Computed properties of K3RbPbP2 (R3m)

This crystal was built from Rb4CdP2 (R-3m; itself a constructed crystal) by replacing 75% of the Rb by K in an ordered pattern, then replacing Cd by Pb.

Structure relaxed by r2SCAN in the program VASP. Relaxed separately: PBEsol (VASP) and the machine-learned potential PET-MAD-S 1.6.

Computing times, on virtual CPUs of a shared Intel Xeon server
Method | k-points | One run
r2SCAN (VASP) | 7×7×7 | not given
r2SCAN (GPAW) | 7×7×7 | 18 min on 8 CPUs
PBEsol (VASP) | 7×7×7 | not given
rSCAN (VASP) | 7×7×7 | not given
M06-SX (VASP) | 4×4×4 | not given
HSE06 (VASP) | 4×4×4 | not given
PET-MAD-S 1.6 | n/a | under 1 s on 1 CPU
One run is the wall time to compute the 7-atom cell from scratch, at fixed geometry with those k-points, plus any analysis of its bands, orbitals and charges, which differs between methods.

A machine-learned potential finds that this structure, once disturbed, distorts and gains at least 155 meV per atom. The formation energy's elemental references include orthorhombic P. The density of states is a broadened average over interpolated bands, and can be 20% or more from the value at the Fermi level itself.

The crystal is trigonal (R3m). Its primitive cell in extended XYZ format, in Å:
7
Lattice="-5.7001 0 0 2.8501 -4.9365 0 2.8501 1.6455 9.8371" pbc="T T T"
P 0 0 2.658
P 0 -3.291 7.168
K 0 0 6.153
K -2.85 -1.645 1.8
K 2.85 -1.645 8.022
Rb 0 -3.291 3.71
Pb 0 -3.291 9.837

Formation energy (eV/atom): r2SCAN gives −0.205, PBEsol gives −0.089, PET-MAD-S 1.6 gives −0.196
Volume per atom (Å³): r2SCAN gives 39.54, PBEsol gives 38.33, PET-MAD-S 1.6 gives 38.96
Density of states at E_F (states/eV per atom): r2SCAN gives 1.05, PBEsol gives 1.02

It has no band gap in r2SCAN.

At 0 K, PET-MAD-S 1.6 finds it unstable, with imaginary vibration at the zone centre (down to 146i cm⁻¹).